Relaxed surfaces of CuCa7Zn8O16 (P21)

Miller indices refer to the conventional cell with roughly a = 21.3 Å, b = 5.5 Å, c = 6.3 Å, beta = 90.1°. A slab's termination, or an adsorbate's site, needn't be the most stable one. Unless it was free, the lattice is the bulk crystal's, which may come from another functional.

A (310) slab (42 Ca, 6 Cu, 96 O and 48 Zn atoms, net moment 6 μB), relaxed in r2SCAN with the first 92 atoms held:
192
Lattice="6.3439 0 0 0.0795 27.0055 0 0 0 28.8513" pbc="T T F"
Ca 1.549 19.041 11.824
Cu 4.568 19.325 11.819
Ca 0.118 25.746 11.871
Ca 3.292 25.754 11.873
Zn 0.042 5.806 12.083
Zn 3.21 5.807 12.08
Zn 1.631 12.609 12.084
Zn 4.785 12.551 12.133
O 3.202 13.8 12.116
O 4.876 23.975 12.127
O 3.73 17.606 12.245
O 1.712 24.013 12.175
O 1.626 0.561 12.342
O 4.798 0.557 12.349
O 0.039 3.691 12.277
O 3.212 3.692 12.277
O 4.791 10.608 12.251
O 1.627 10.663 12.276
O 6.364 13.688 12.292
Cu 1.934 15.5 12.344
Zn 0.038 1.746 12.424
Zn 3.214 1.747 12.423
Zn 1.626 8.524 12.454
Zn 4.799 8.512 12.462
O 0.591 16.917 12.475
Ca 4.954 15.565 12.62
Ca 0.106 22.21 12.631
Ca 3.274 22.236 12.621
O 1.626 6.174 13.216
O 4.797 6.179 13.21
O 3.301 19.966 13.41
O 0.139 19.824 13.561
Ca 1.626 3.852 14.046
Ca 4.798 3.855 14.047
Ca 0.053 10.612 14.11
Ca 3.229 10.615 14.083
O 2.773 15.513 14.115
Zn 3.199 17.547 14.15
Zn 0.075 17.565 14.232
Zn 4.877 24.332 14.244
Zn 1.703 24.327 14.258
O 0.116 25.518 14.327
O 3.294 25.517 14.331
O 1.624 8.856 14.37
O 4.81 8.854 14.386
O 1.693 22.378 14.403
O 4.878 22.394 14.396
O 0.04 2.081 14.523
O 3.211 2.08 14.521
O 4.829 12.394 14.541
Zn 0.084 13.598 14.646
Zn 3.304 13.682 14.643
Zn 1.718 20.259 14.624
Zn 4.872 20.293 14.556
O 1.709 12.392 14.694
Ca 1.626 0.326 14.802
Ca 4.798 0.327 14.804
O 5.912 15.461 14.839
Ca 0.04 7.087 14.857
Ca 3.211 7.083 14.85
O 4.794 17.817 15.412
O 1.674 17.965 15.372
O 0.043 4.764 15.686
O 3.208 4.76 15.688
Ca 1.549 15.655 16.185
Cu 4.568 15.938 16.179
Ca 0.118 22.36 16.231
Ca 3.292 22.367 16.234
Zn 0.042 2.42 16.443
Zn 3.21 2.421 16.441
Zn 1.631 9.222 16.444
Zn 4.785 9.165 16.494
O 3.202 10.414 16.477
O 1.712 20.627 16.536
O 4.876 20.589 16.488
O 0.039 0.304 16.638
O 3.212 0.306 16.638
O 4.791 7.221 16.611
O 1.627 7.277 16.636
O 3.73 14.22 16.605
O 6.364 10.302 16.652
Cu 1.934 12.114 16.705
O 1.706 24.18 16.703
O 4.877 24.176 16.71
Zn 1.626 5.137 16.815
Zn 4.799 5.125 16.822
O 0.591 13.531 16.836
Zn 0.117 25.365 16.785
Zn 3.293 25.367 16.784
Ca 4.954 12.178 16.981
Ca 0.106 18.824 16.992
Ca 3.274 18.849 16.982
O 1.599 0.447 7.745
Ca 0.033 2.102 7.669
Ca 3.202 2.062 7.675
O 4.804 0.448 7.766
O 1.621 3.868 7.891
O 4.791 3.868 7.888
Zn 3.21 8.848 7.93
Zn 0.038 8.851 7.934
Zn 0.034 5.106 8.027
Zn 3.208 5.101 8.024
O 0.037 6.998 7.966
O 3.211 6.995 7.965
Ca 0.11 25.827 8.348
Ca 3.259 25.717 8.432
O 1.626 9.518 8.769
O 4.795 9.522 8.767
O 3.228 23.551 9.097
O 6.383 22.863 9.339
Ca 1.624 7.146 9.731
Ca 4.795 7.147 9.733
O 2.668 18.78 9.756
Ca 3.254 14.011 9.857
Zn 1.607 0.763 9.977
Zn 4.798 0.755 9.954
O 0.029 1.95 9.98
O 3.205 1.923 9.985
O 1.65 12.422 10.001
O 4.825 12.418 10.034
Ca 0.081 14.013 9.982
Zn 3.191 20.542 9.996
Zn 6.335 20.916 9.953
O 4.909 25.835 10.011
O 1.632 25.858 10.017
O 0.036 5.397 10.144
O 3.208 5.396 10.143
O 4.883 15.797 10.138
Zn 1.691 23.388 10.215
Zn 4.793 23.538 10.175
O 1.71 15.772 10.288
Zn 3.384 17.101 10.257
Ca 0.047 10.65 10.361
Ca 3.22 10.648 10.356
Zn 0.093 17.041 10.421
Ca 1.623 3.726 10.475
Ca 4.794 3.725 10.476
O 5.99 18.948 10.465
O 1.666 21.296 11.023
O 4.689 21.196 11.072
O 0.044 8.084 11.318
O 3.208 8.078 11.322
O 1.618 2.847 17.566
O 4.792 2.864 17.557
O 3.334 16.582 17.69
O 0.096 16.476 17.847
Ca 0.021 7.247 18.447
Ca 3.209 7.255 18.419
O 2.747 12.187 18.453
Zn 3.242 14.412 18.516
Ca 1.619 0.282 18.566
Ca 4.791 0.283 18.569
Zn 0.143 14.419 18.575
Zn 4.874 20.863 18.647
O 1.591 5.543 18.73
O 4.753 5.542 18.742
O 1.695 18.851 18.713
O 4.869 18.972 18.714
Zn 1.704 20.787 18.665
O 1.752 9.04 18.849
Zn 4.875 17.084 18.77
O 0.126 22.088 18.754
O 3.283 22.091 18.757
O 4.824 9.064 18.864
Zn 0.134 10.233 18.855
Zn 3.31 10.372 18.927
O 0.118 25.504 18.881
O 3.289 25.502 18.879
Zn 1.705 16.921 19.009
Ca 1.704 23.891 18.993
Ca 4.876 23.904 19.001
O 6.115 12.089 19.114
Ca 3.162 3.824 19.163
Ca 6.34 3.828 19.176
O 4.851 14.354 19.623
O 1.737 14.988 19.58
O 3.167 1.427 20.131
O 6.337 1.442 20.136
Cu 4.64 12.579 20.176
Ca 1.609 12.231 20.464
Zn 4.7 5.887 20.847
Cu 1.781 8.685 20.792
O 3.724 11.083 20.831
O 1.576 3.98 20.927
O 4.717 3.982 20.929
Zn 1.509 5.887 20.88
O 6.253 7.044 20.915
O 3.06 7.202 20.907
Zn 1.585 2.127 20.967
Zn 4.747 2.129 20.967
O 0.648 10.098 21.028
Ca 4.977 9.105 21.179
